Relaxed surfaces of Sr9Ge5 (P63/m)

Miller indices refer to the conventional cell with roughly a = 8.6 Å, c = 14.2 Å. A slab's termination, or an adsorbate's site, needn't be the most stable one. Unless it was free, the lattice is the bulk crystal's, which may come from another functional.

A (0001) slab with C added as an adsorbate (1 C, 10 Ge and 18 Sr atoms), relaxed in RPBE with the first 19 atoms held:
29
Lattice="8.7915 0 0 -4.3957 7.6136 0 0 0 27.8357" pbc="T T F"
Sr 1.168 2.699 6.513
Sr -2.642 5.253 6.513
Sr 1.475 7.275 6.513
Ge 4.396 2.538 6.829
Ge 0 0 7.912
Ge 0 5.076 8.765
Sr 2.926 0.592 9.086
Sr 6.815 2.238 9.086
Sr 3.446 4.783 9.086
Ge 0 0 11.238
Ge 4.396 2.538 11.371
Sr 0.955 2.991 11.527
Sr -2.283 5.291 11.527
Sr 1.328 6.945 11.527
Sr 3.068 0.668 13.809
Sr 6.679 2.323 13.809
Sr 3.441 4.623 13.809
Ge 0 5.076 13.964
Ge 0 0 14.098
Sr 0.95 2.733 16.107
Sr -2.415 5.351 16.242
Sr 1.394 7.088 16.249
Ge 4.453 2.505 16.469
Ge 4.328 7.477 17.171
Ge 0.06 4.971 18.633
Sr 3.349 4.745 18.717
Sr 2.446 1.007 18.818
Sr 7.193 2.165 18.807
C 0.995 3.334 18.751

A (0001) slab with C added as an adsorbate (1 C, 10 Ge and 18 Sr atoms), relaxed in RPBE with the first 19 atoms held:
29
Lattice="8.7915 0 0 -4.3957 7.6136 0 0 0 27.8357" pbc="T T F"
Sr 1.168 2.699 6.513
Sr -2.642 5.253 6.513
Sr 1.475 7.275 6.513
Ge 4.396 2.538 6.829
Ge 0 0 7.912
Ge 0 5.076 8.765
Sr 2.926 0.592 9.086
Sr 6.815 2.238 9.086
Sr 3.446 4.783 9.086
Ge 0 0 11.238
Ge 4.396 2.538 11.371
Sr 0.955 2.991 11.527
Sr -2.283 5.291 11.527
Sr 1.328 6.945 11.527
Sr 3.068 0.668 13.809
Sr 6.679 2.323 13.809
Sr 3.441 4.623 13.809
Ge 0 5.076 13.964
Ge 0 0 14.098
Sr 0.895 2.687 16.276
Sr -2.574 5.576 16.327
Sr 1.583 7.028 16.31
Ge 4.418 2.478 16.566
Ge 0.223 4.971 18.359
Ge 8.628 0.078 18.495
C 5.21 6.175 18.806
Sr 6.761 2.964 19.019
Sr 3.177 4.47 19.086
Sr -1.278 7.421 19.407

A (0001) slab (10 Ge and 18 Sr atoms), relaxed in RPBE with the first 19 atoms held:
28
Lattice="8.7915 0 0 -4.3957 7.6136 0 0 0 27.8357" pbc="T T F"
Sr 1.168 2.699 6.513
Sr -2.642 5.253 6.513
Sr 1.475 7.275 6.513
Ge 4.396 2.538 6.829
Ge 0 0 7.912
Ge 0 5.076 8.765
Sr 2.926 0.592 9.086
Sr 6.815 2.238 9.086
Sr 3.446 4.783 9.086
Ge 0 0 11.238
Ge 4.396 2.538 11.371
Sr 0.955 2.991 11.527
Sr -2.283 5.291 11.527
Sr 1.328 6.945 11.527
Sr 3.068 0.668 13.809
Sr 6.679 2.323 13.809
Sr 3.441 4.623 13.809
Ge 0 5.076 13.964
Ge 0 0 14.098
Sr 0.951 2.834 16.244
Sr -2.417 5.373 16.243
Sr 1.466 7.02 16.244
Ge 4.396 2.538 16.572
Ge -4.396 7.613 17.403
Ge 0 5.075 18.505
Sr 2.917 0.342 18.814
Sr 7.035 2.356 18.812
Sr 3.234 4.916 18.815
